Relaxed surfaces of Ti2AuN (P63/mmc)

Miller indices refer to the conventional cell with roughly a = 3.0 Å, c = 13.6 Å. A slab's termination, or an adsorbate's site, needn't be the most stable one. Unless it was free, the lattice is the bulk crystal's, which may come from another functional.

A (10-10) slab (8 Au, 8 N and 16 Ti atoms), relaxed in r2SCAN:
32
Lattice="3.0238 0 0 0 13.4721 0 0 0 26.0478" pbc="T T F"
Au 1.512 3.368 7.073
Ti 0 1.387 8.444
Ti 0 5.349 8.444
N 1.512 0.134 9.007
N 1.512 6.602 9.007
Ti 0 7.735 9.905
Ti 0 12.473 9.905
Au 0 3.368 10.219
Au 1.512 10.104 10.598
Ti 1.512 1.149 10.908
Ti 1.512 5.587 10.908
N 0 0 11.723
N 0 6.736 11.723
Ti 1.512 7.872 12.559
Ti 1.512 12.336 12.559
Au 1.512 3.368 12.763
Au 0 10.104 13.285
Ti 0 1.136 13.489
Ti 0 5.6 13.489
N 1.512 0 14.325
N 1.512 6.736 14.325
Ti 0 7.885 15.14
Ti 0 12.323 15.14
Au 0 3.368 15.449
Au 1.512 10.104 15.829
Ti 1.512 0.999 16.143
Ti 1.512 5.737 16.143
N 0 6.87 17.041
N 0 13.338 17.041
Ti 1.512 8.123 17.603
Ti 1.512 12.085 17.603
Au 0 10.104 18.975

A (10-10) slab with C added as an adsorbate (16 Au, 1 C, 16 N and 32 Ti atoms), relaxed in r2SCAN with the first 32 atoms held:
65
Lattice="6.0477 0 0 0 13.4721 0 0 0 26.0478" pbc="T T F"
Au 1.512 3.368 5.823
Au 4.536 3.368 5.823
Ti 0 1.387 7.194
Ti 3.024 1.387 7.194
Ti 0 5.349 7.194
Ti 3.024 5.349 7.194
N 1.512 0.134 7.757
N 4.536 0.134 7.757
N 1.512 6.602 7.757
N 4.536 6.602 7.757
Ti 0 7.735 8.655
Ti 3.024 7.735 8.655
Ti 0 12.473 8.655
Ti 3.024 12.473 8.655
Au 0 3.368 8.969
Au 3.024 3.368 8.969
Au 1.512 10.104 9.348
Au 4.536 10.104 9.348
Ti 1.512 1.149 9.658
Ti 4.536 1.149 9.658
Ti 1.512 5.587 9.658
Ti 4.536 5.587 9.658
N 0 0 10.473
N 3.024 0 10.473
N 0 6.736 10.473
N 3.024 6.736 10.473
Ti 1.512 7.872 11.309
Ti 4.536 7.872 11.309
Ti 1.512 12.336 11.309
Ti 4.536 12.336 11.309
Au 1.512 3.368 11.513
Au 4.536 3.368 11.513
Au 0 10.11 12.076
Au 3.024 10.104 12.091
Ti 0 1.119 12.235
Ti 3.024 1.116 12.235
Ti 0 5.62 12.24
Ti 3.024 5.629 12.245
N 1.515 6.765 13.086
N 4.533 6.765 13.086
N 1.513 13.45 13.074
N 4.534 13.45 13.074
Ti 0 7.906 13.89
Ti 0 12.309 13.905
Ti 3.024 12.307 13.911
Ti 3.024 7.892 13.958
Au 0 3.353 14.138
Au 3.024 3.353 14.144
Au 1.508 10.075 14.729
Au 4.54 10.075 14.729
Ti 1.524 5.66 14.828
Ti 4.523 5.66 14.828
Ti 1.514 1.043 14.851
Ti 4.534 1.043 14.851
N 0 6.742 15.659
N 3.024 6.759 15.763
N 0 13.429 15.756
N 3.024 13.395 15.775
Ti 1.478 12.187 16.399
Ti 4.57 12.187 16.399
Ti 1.393 7.962 16.546
Ti 4.655 7.962 16.546
Au 3.024 10.234 17.691
C 0 8.436 17.784
Au 0 10.529 17.827

A (10-10) slab with C added as an adsorbate (16 Au, 1 C, 16 N and 32 Ti atoms), relaxed in r2SCAN with the first 32 atoms held:
65
Lattice="6.0477 0 0 0 13.4721 0 0 0 26.0478" pbc="T T F"
Au 1.512 3.368 5.823
Au 4.536 3.368 5.823
Ti 0 1.387 7.194
Ti 3.024 1.387 7.194
Ti 0 5.349 7.194
Ti 3.024 5.349 7.194
N 1.512 0.134 7.757
N 4.536 0.134 7.757
N 1.512 6.602 7.757
N 4.536 6.602 7.757
Ti 0 7.735 8.655
Ti 3.024 7.735 8.655
Ti 0 12.473 8.655
Ti 3.024 12.473 8.655
Au 0 3.368 8.969
Au 3.024 3.368 8.969
Au 1.512 10.104 9.348
Au 4.536 10.104 9.348
Ti 1.512 1.149 9.658
Ti 4.536 1.149 9.658
Ti 1.512 5.587 9.658
Ti 4.536 5.587 9.658
N 0 0 10.473
N 3.024 0 10.473
N 0 6.736 10.473
N 3.024 6.736 10.473
Ti 1.512 7.872 11.309
Ti 4.536 7.872 11.309
Ti 1.512 12.336 11.309
Ti 4.536 12.336 11.309
Au 1.512 3.368 11.513
Au 4.536 3.368 11.513
Au 0.003 10.104 12.046
Au 3.021 10.104 12.046
Ti 3.026 1.13 12.24
Ti 6.045 1.13 12.24
Ti 3.026 5.606 12.24
Ti 6.045 5.606 12.24
N 1.512 0.039 13.115
N 1.512 6.697 13.115
N 4.536 6.748 13.071
N 4.536 13.461 13.071
Ti 0.012 7.875 13.899
Ti 3.012 7.875 13.899
Ti 0.012 12.334 13.899
Ti 3.012 12.334 13.899
Au 3.165 3.368 14.055
Au 5.907 3.368 14.055
Au 1.512 10.104 14.613
Au 4.536 10.104 14.587
Ti 4.536 0.948 14.879
Ti 4.536 5.788 14.879
Ti 1.512 1.194 14.988
Ti 1.512 5.542 14.988
C 1.512 3.368 15.313
N 0.008 6.839 15.797
N 3.016 6.839 15.797
N 0.008 13.369 15.797
N 3.016 13.369 15.797
Ti 1.512 8.066 16.343
Ti 1.512 12.142 16.343
Ti 4.536 8.122 16.366
Ti 4.536 12.086 16.366
Au 0.009 10.104 17.701
Au 3.014 10.104 17.701

A (10-10) slab (16 Au, 16 N and 32 Ti atoms), relaxed in r2SCAN with the first 32 atoms held:
64
Lattice="6.0477 0 0 0 13.4721 0 0 0 26.0478" pbc="T T F"
Au 1.512 3.368 5.823
Au 4.536 3.368 5.823
Ti 0 1.387 7.194
Ti 3.024 1.387 7.194
Ti 0 5.349 7.194
Ti 3.024 5.349 7.194
N 1.512 0.134 7.757
N 4.536 0.134 7.757
N 1.512 6.602 7.757
N 4.536 6.602 7.757
Ti 0 7.735 8.655
Ti 3.024 7.735 8.655
Ti 0 12.473 8.655
Ti 3.024 12.473 8.655
Au 0 3.368 8.969
Au 3.024 3.368 8.969
Au 1.512 10.104 9.348
Au 4.536 10.104 9.348
Ti 1.512 1.149 9.658
Ti 4.536 1.149 9.658
Ti 1.512 5.587 9.658
Ti 4.536 5.587 9.658
N 0 0 10.473
N 3.024 0 10.473
N 0 6.736 10.473
N 3.024 6.736 10.473
Ti 1.512 7.872 11.309
Ti 4.536 7.872 11.309
Ti 1.512 12.336 11.309
Ti 4.536 12.336 11.309
Au 1.512 3.368 11.513
Au 4.536 3.368 11.513
Au 0 10.105 12.041
Au 3.024 10.104 12.041
Ti 0 1.135 12.238
Ti 3.024 1.134 12.238
Ti 0 5.601 12.239
Ti 3.024 5.6 12.239
N 1.512 -0.001 13.075
N 4.535 -0.001 13.075
N 1.512 6.738 13.075
N 4.536 6.738 13.075
Ti 0 7.884 13.892
Ti 3.024 7.883 13.892
Ti 0 12.328 13.893
Ti 3.024 12.327 13.893
Au 0 3.372 14.194
Au 3.024 3.369 14.193
Au 1.512 10.105 14.589
Au 4.535 10.105 14.589
Ti 1.512 1.008 14.889
Ti 4.536 1.008 14.889
Ti 1.511 5.732 14.892
Ti 4.536 5.732 14.892
N 0 6.868 15.794
N 3.024 6.861 15.793
N 3.024 13.344 15.792
N 0 13.352 15.791
Ti 1.516 8.115 16.356
Ti 4.531 8.115 16.356
Ti 1.507 12.096 16.355
Ti 4.541 12.096 16.355
Au 0 10.135 17.717
Au 3.024 10.073 17.715
